Relaxed structures: Pnma LaYO3(001) on Fd-3m C(110)

1 cell of LaYO3(001) on 6 of C(110), with [100] along [1-1-1]; the film is strained by +2.7% and +1.5% in the plane and −1.8% along its normal. The learned potential PET-MAD placed the film on the substrate, for up to three pairs of terminations. DFT then relaxed up to 6 Å on each side of the interface, with the rest of the substrate held and the rest of the film rigid, and the same atoms of each slab alone.

The strained slab of Pnma LaYO3(001) alone (14 La, 42 O and 14 Y atoms), relaxed in r2SCAN+rVV10:
70
Lattice="5.0329 3.5588 0 -5.0329 7.1176 0 0 0 32" pbc="T T F"
O -1.403 3.647 6.621
O -3.66 6.842 6.618
La -0.573 1.29 7.201
O 1.336 2.641 7.161
La 1.648 8.201 7.267
Y 0.38 4.626 7.468
Y -2.143 8.197 7.465
O -0.373 6.771 7.715
O 2.404 5.249 8.434
O -0.877 9.894 8.433
O -0.107 3.937 9.402
O -2.956 7.969 9.398
O -2.939 4.954 9.464
La 2.092 3.175 10.068
Y -1.973 2.958 10.216
Y -4.497 6.533 10.215
La -0.999 6.33 10.4
O 4.053 4.559 10.925
O 1.203 6.031 11.383
O -0.539 8.508 11.387
O -1.346 4.2 11.993
O -3.088 6.708 11.975
O 1.501 2.758 12.361
La 1.544 8.122 12.984
Y 0.543 4.75 13.115
Y -1.972 8.31 13.112
La -0.455 1.377 13.243
O -0.413 6.74 13.866
O 2.436 5.297 14.234
O -0.845 9.909 14.247
O -0.081 3.52 14.876
O -3.367 8.133 14.86
O -2.929 4.96 15.242
La 2.06 3.159 15.867
Y -1.972 2.971 15.994
Y -4.487 6.531 15.997
La -0.971 6.343 16.126
O 4.018 4.538 16.748
O 1.17 5.98 17.117
O -0.576 8.49 17.133
O -3.088 6.708 17.74
O -1.346 4.2 17.758
O 1.501 2.758 18.126
La 1.544 8.122 18.749
Y 0.543 4.75 18.88
Y -1.972 8.31 18.878
La -0.455 1.377 19.008
O -0.413 6.74 19.631
O 2.436 5.297 19.999
O -0.845 9.909 20.012
O -0.081 3.52 20.641
O -3.367 8.133 20.625
O -2.945 4.953 21.052
La 2.111 3.189 21.596
Y -1.958 3 21.785
Y -4.459 6.532 21.786
La -0.987 6.331 21.946
O 4.062 4.572 22.529
O 1.225 5.539 22.587
O -1.007 8.684 22.583
O -1.316 4.276 23.564
O -3.039 6.711 23.56
O 1.459 2.729 24.35
Y 0.743 4.893 24.537
Y -1.773 8.448 24.535
La -0.534 1.322 24.735
O -0.204 6.891 24.781
La 1.701 8.238 24.84
O 2.515 5.89 25.387
O -0.243 9.789 25.38
